Relaxed structures from a DFT study of a recoiling Al atom in Al2O3; corundum structure, bonded to 6 O, 190-atom cell at 0 K, 39° from pointing at a bonded neighbour, on a line that passes 0.7 Å from the Al atom 3.1 Å ahead

They can include metastable forms, forms that only their symmetry keeps from distorting, and reference structures, such as a clean host or a free molecule. Many lattices were held, and may come from another functional. Learned potentials proposed many of the starting structures, and made any amorphous part.

A supercell after a recoil (76 Al and 114 O atoms), relaxed in r2SCAN:
190
Lattice="11.8813 -1.3719 -4.3244 -7.1288 -9.6036 -4.3244 -4.7525 10.9755 -4.3244" pbc="T T T"
Al 0.13 -0.085 -11.158
Al 0.107 -2.808 -10.68
Al 2.503 1.306 -10.676
Al -2.25 1.317 -10.505
O 1.045 -4.184 -9.85
O 0.854 -1.325 -9.852
O 3.233 2.729 -9.854
O 3.283 5.193 -9.882
O 3.234 -5.423 -9.841
O -1.486 -2.931 -9.787
O 3.22 -2.906 -9.849
O -3.914 -1.313 -9.807
O -1.326 -0.073 -9.811
O 3.418 -0.071 -9.844
O -6.101 -0.01 -9.784
O -3.907 1.222 -9.801
O 0.858 1.192 -9.842
O -1.507 2.811 -9.81
O 1.04 4.062 -9.847
Al 0.117 -5.533 -8.988
Al 4.875 -5.526 -8.964
Al -2.276 -1.464 -9.016
Al -6.995 -1.431 -9.011
Al 2.504 -1.434 -9.001
Al -4.641 2.711 -8.999
Al 0.182 2.708 -8.997
Al 4.832 2.7 -9.006
Al 4.939 -8.272 -8.478
Al -2.267 -4.174 -8.51
Al 2.49 -4.163 -8.523
Al -9.375 -0.059 -8.524
Al -4.65 -0.071 -8.51
Al 0.136 -0.072 -8.526
Al 4.87 -0.061 -8.518
Al -2.239 4.099 -8.519
Al 2.511 4.264 -8.527
Al 4.68 8.018 -8.491
O -0.605 -6.797 -7.673
O 4.13 -6.83 -7.706
O 6.327 -5.557 -7.685
O -3.168 -5.545 -7.66
O 1.58 -5.549 -7.688
O -0.605 -4.287 -7.668
O 4.123 -4.285 -7.717
O -7.745 -2.691 -7.666
O -2.983 -2.69 -7.653
O 1.755 -2.684 -7.7
O 6.561 -2.665 -7.673
O -10.308 -1.421 -7.679
O -0.792 -1.433 -7.677
O 3.96 -1.431 -7.68
O -7.741 -0.168 -7.672
O -2.985 -0.171 -7.699
O 1.772 -0.16 -7.676
O 6.551 -0.182 -7.667
O -10.116 1.426 -7.693
O -5.362 1.436 -7.669
O -0.585 1.43 -7.714
O 4.162 1.41 -7.66
O -7.914 2.671 -7.696
O -3.179 2.713 -7.711
O 1.59 2.708 -7.678
O 6.338 2.687 -7.677
O 4.158 3.931 -7.664
O -5.356 3.958 -7.673
O -0.613 3.959 -7.667
O 6.531 5.533 -7.665
O -2.989 5.554 -7.67
O -0.811 6.814 -7.673
O 6.485 8.082 -7.704
O 3.998 -9.625 -7.611
O 1.756 -8.395 -7.619
O -5.365 -4.285 -7.645
O -5.554 -1.426 -7.649
O 1.753 8.148 -7.562
O 4.167 9.625 -7.597
O 1.71 5.473 -7.543
O 4.023 6.748 -7.54
Al -2.247 1.329 -7.036
Al 2.5 1.339 -6.861
Al -2.252 -6.91 -6.829
Al 2.521 -6.888 -6.816
Al 7.299 -6.911 -6.795
Al -9.386 -2.775 -6.841
Al -4.634 -2.796 -6.819
Al 0.126 -2.803 -6.842
Al 4.828 -2.835 -6.807
Al -7.011 1.312 -6.839
Al 7.172 1.33 -6.841
Al 0.115 5.45 -6.822
Al 4.874 5.407 -6.799
Al -4.634 5.453 -6.836
Al 2.485 9.537 -6.785
Al 2.487 6.795 -6.547
Al -2.25 -9.66 -6.354
Al -7.011 -1.43 -6.357
Al -2.248 -1.446 -6.38
Al 2.498 -1.412 -6.362
Al -4.657 2.704 -6.374
Al 0.155 2.721 -6.386
Al 4.859 2.693 -6.358
Al -2.255 6.822 -6.368
Al -4.605 -5.526 -6.35
Al 0.129 -5.532 -6.347
Al 4.933 -5.498 -6.299
Al 7.181 -1.543 -6.281
Al -7.04 6.793 -6.313
O 5.479 -4.007 -5.569
O 8.334 -2.653 -5.584
O -1.474 0.058 -5.603
O -3.736 1.298 -5.593
O 10.433 1.262 -5.552
O -1.54 2.623 -5.597
O -3.911 -9.76 -5.531
O -1.523 -8.169 -5.521
O -6.279 -8.145 -5.53
O -3.712 -6.914 -5.521
O 1.043 -6.904 -5.516
O -6.303 -5.658 -5.518
O -1.513 -5.65 -5.517
O 3.225 -5.651 -5.522
O -3.897 -4.051 -5.508
O 0.86 -4.056 -5.514
O -6.081 -2.788 -5.5
O -1.328 -2.792 -5.505
O 3.358 -2.759 -5.533
O -3.877 -1.508 -5.493
O 0.851 -1.536 -5.52
O 5.589 -1.517 -5.5
O 8.114 0.013 -5.546
O -6.285 0.054 -5.511
O 3.219 0.07 -5.51
O 1.019 1.326 -5.505
O 5.822 1.293 -5.509
O -6.276 2.575 -5.501
O 3.224 2.58 -5.509
O 7.983 2.557 -5.52
O -3.886 4.145 -5.498
O 5.616 4.144 -5.504
O -6.064 5.419 -5.514
O 3.431 5.422 -5.476
O -1.345 5.456 -5.51
O -3.898 6.698 -5.503
O 0.841 6.695 -5.487
O -6.264 8.309 -5.52
O -1.523 8.295 -5.514
O -3.702 9.542 -5.507
O 0.814 4.145 -5.443
Al -4.608 -8.283 -4.668
Al -2.247 -4.178 -4.657
Al 2.532 -4.136 -4.685
Al -4.663 -0.055 -4.68
Al 0.15 -0.08 -4.707
Al 4.862 -0.083 -4.65
Al -2.232 4.11 -4.708
Al 2.497 4.086 -4.686
Al -4.648 8.186 -4.653
Al -2.248 1.322 -4.589
Al 9.65 -0.096 -4.311
Al -2.252 -6.914 -4.196
Al 5.036 -2.896 -4.201
Al -4.63 -2.811 -4.161
Al 0.129 -2.804 -4.197
Al 2.517 1.331 -4.215
Al 7.239 1.348 -4.157
Al -4.648 5.437 -4.203
Al 0.141 5.459 -4.199
O -5.329 -7.024 -3.355
O -2.96 -5.447 -3.39
O -2.974 -2.914 -3.369
O 4.17 -1.317 -3.354
O 1.561 -0.027 -3.353
O -3.008 0.06 -3.399
O 4.156 1.212 -3.356
O -0.715 1.311 -3.373
O 1.79 2.797 -3.352
O -0.79 -4.155 -3.344
O 1.761 -2.889 -3.346
O -0.599 -1.274 -3.346
O 6.37 -0.04 -3.349
O -2.975 2.672 -3.344
O -0.826 4.064 -3.34
O -2.99 5.294 -3.35
Al -2.247 -1.497 -2.512
Al 2.545 -1.438 -2.532
Al 0.192 2.758 -2.53
Al -2.243 1.325 -2.291
Al 0.22 -0.078 -2.01
Al -2.265 4.15 -2.019
O -1.458 0.063 -1.242

A supercell after a recoil (76 Al and 114 O atoms), relaxed in r2SCAN:
190
Lattice="11.8813 -1.3719 -4.3244 -7.1288 -9.6036 -4.3244 -4.7525 10.9755 -4.3244" pbc="T T T"
Al 0.119 -0.034 -11.143
Al 0.124 -2.782 -10.684
Al -2.253 1.34 -10.676
Al 2.452 1.265 -10.66
O -3.887 -1.311 -9.859
O 3.376 2.647 -9.874
O 3.214 -5.418 -9.844
O 1.033 -4.156 -9.847
O -1.521 -2.88 -9.848
O 3.218 -2.892 -9.848
O 0.856 -1.298 -9.841
O 3.433 -0.061 -9.846
O -6.095 -0.007 -9.781
O -1.335 -0.035 -9.832
O -3.894 1.216 -9.832
O 0.843 1.211 -9.827
O -1.556 2.811 -9.822
O 1 4.005 -9.846
O 3.144 5.027 -9.839
Al 0.136 -5.523 -8.993
Al 4.853 -5.521 -8.976
Al -7 -1.421 -9.011
Al -2.272 -1.409 -9.004
Al 2.49 -1.433 -8.987
Al -4.618 2.668 -9.02
Al 0.089 2.691 -8.982
Al 4.852 2.707 -8.634
Al 4.87 -8.259 -8.514
Al 2.488 -4.155 -8.52
Al -2.261 -4.119 -8.525
Al -9.392 -0.063 -8.536
Al -4.63 -0.062 -8.524
Al 0.113 -0.055 -8.507
Al 4.852 -0.09 -8.489
Al -2.271 4.101 -8.509
Al 4.924 8.308 -8.472
Al 2.383 4.187 -8.444
O 4.034 6.769 -7.812
O 3.97 -9.628 -7.661
O 1.768 -8.368 -7.67
O -0.601 -6.787 -7.71
O 4.138 -6.796 -7.669
O -3.193 -5.502 -7.715
O 1.57 -5.529 -7.677
O 6.312 -5.535 -7.679
O -5.36 -4.251 -7.657
O -0.612 -4.253 -7.684
O 4.115 -4.274 -7.709
O -7.746 -2.672 -7.665
O -2.988 -2.667 -7.665
O 1.748 -2.669 -7.696
O 6.506 -2.652 -7.681
O -10.316 -1.419 -7.683
O -5.552 -1.406 -7.657
O -0.807 -1.415 -7.674
O 3.943 -1.433 -7.676
O -7.749 -0.159 -7.677
O -2.991 -0.146 -7.675
O 1.765 -0.148 -7.681
O 6.511 -0.126 -7.695
O -10.081 1.446 -7.673
O -0.614 1.435 -7.675
O -5.348 1.462 -7.667
O -3.205 2.721 -7.673
O 1.583 2.692 -7.682
O -7.805 2.753 -7.678
O -5.485 4.021 -7.658
O -0.635 3.952 -7.656
O 6.506 5.537 -7.69
O -3.008 5.563 -7.666
O -0.82 6.815 -7.672
O 6.543 8.105 -7.654
O 4.157 9.717 -7.661
O 4.15 1.39 -7.606
O 6.335 2.704 -7.573
O 4.088 3.95 -7.585
O 1.683 5.503 -7.551
O 1.744 8.157 -7.572
Al -2.262 -6.885 -7.015
Al 7.202 -6.89 -6.866
Al 2.498 -6.888 -6.828
Al -9.393 -2.786 -6.837
Al -4.626 -2.776 -6.816
Al 0.112 -2.784 -6.831
Al 4.85 -2.828 -6.801
Al -6.985 1.26 -6.847
Al -2.252 1.32 -6.838
Al 2.474 1.322 -6.814
Al 7.262 1.31 -6.804
Al 0.084 5.455 -6.804
Al 4.865 5.462 -6.824
Al -4.663 5.573 -6.834
Al 2.495 9.56 -6.82
Al -7.004 4.163 -6.594
Al 2.456 6.828 -6.549
Al -2.253 -9.677 -6.38
Al -4.643 -5.5 -6.362
Al 0.115 -5.502 -6.357
Al -7.015 -1.434 -6.355
Al -2.264 6.825 -6.367
Al 4.879 -5.514 -6.304
Al -2.257 -1.424 -6.344
Al 2.487 -1.418 -6.349
Al 7.237 -1.446 -6.339
Al -4.565 2.691 -6.337
Al 0.11 2.714 -6.345
Al 4.871 2.701 -6.181
O -1.494 -8.18 -5.583
O -3.749 -6.953 -5.62
O -1.555 -5.617 -5.597
O 5.499 -4.036 -5.562
O -6.289 2.681 -5.551
O -3.892 -9.742 -5.504
O -6.284 -8.15 -5.513
O 0.997 -6.894 -5.497
O 3.198 -5.65 -5.507
O -6.278 -5.633 -5.5
O -3.888 -4.06 -5.457
O 0.869 -4.032 -5.549
O -6.092 -2.784 -5.506
O -1.364 -2.774 -5.479
O 3.373 -2.761 -5.524
O 8.261 -2.717 -5.545
O -3.906 -1.519 -5.506
O 0.836 -1.511 -5.521
O 5.608 -1.521 -5.52
O -6.276 0.088 -5.518
O -1.529 0.075 -5.52
O 3.207 0.068 -5.51
O 7.978 0.062 -5.514
O -3.714 1.326 -5.515
O 1.028 1.333 -5.517
O 5.789 1.307 -5.474
O -1.542 2.595 -5.516
O 3.203 2.598 -5.481
O 7.983 2.586 -5.505
O -3.898 4.179 -5.511
O 0.811 4.165 -5.465
O 5.606 4.2 -5.482
O -6.13 5.254 -5.463
O -1.364 5.457 -5.504
O 3.419 5.487 -5.535
O -3.944 6.708 -5.514
O 0.831 6.708 -5.489
O -1.536 8.303 -5.512
O -6.295 8.411 -5.483
O -3.717 9.567 -5.508
Al 8.609 -4.46 -5.445
Al -4.666 -8.28 -4.701
Al 2.514 -4.128 -4.681
Al 4.856 -0.098 -4.666
Al -4.625 -0.043 -4.657
Al 0.116 -0.038 -4.678
Al 9.631 0 -4.678
Al -2.256 4.085 -4.666
Al 2.476 4.124 -4.692
Al -4.669 8.187 -4.684
Al -2.274 -6.909 -4.577
Al -2.251 -4.132 -4.47
Al 5.019 -2.891 -4.21
Al -4.654 -2.773 -4.176
Al 0.12 -2.792 -4.211
Al 2.476 1.341 -4.187
Al 7.252 1.313 -4.183
Al -2.247 1.35 -4.198
Al -4.642 5.421 -4.195
Al 0.119 5.465 -4.187
O -3.003 -5.643 -3.434
O -0.745 -4.16 -3.444
O -0.586 -1.28 -3.362
O 4.156 -1.319 -3.353
O -3.167 -0.01 -3.373
O -0.602 1.239 -3.361
O 4.138 1.211 -3.383
O 1.755 2.827 -3.352
O -3.001 5.338 -3.352
O -5.341 -7.042 -3.348
O 1.757 -2.888 -3.348
O 1.584 -0.032 -3.342
O 6.337 -0.039 -3.339
O -2.989 2.816 -3.349
O -0.809 4.089 -3.344
O -3.086 -2.871 -3.228
Al -2.202 -1.341 -2.56
Al 2.513 -1.424 -2.536
Al 0.116 2.722 -2.516
Al 0.144 -0.024 -2.032
Al -2.261 4.084 -2.031
O -1.486 -0.076 -1.185
O -1.335 2.724 -1.189
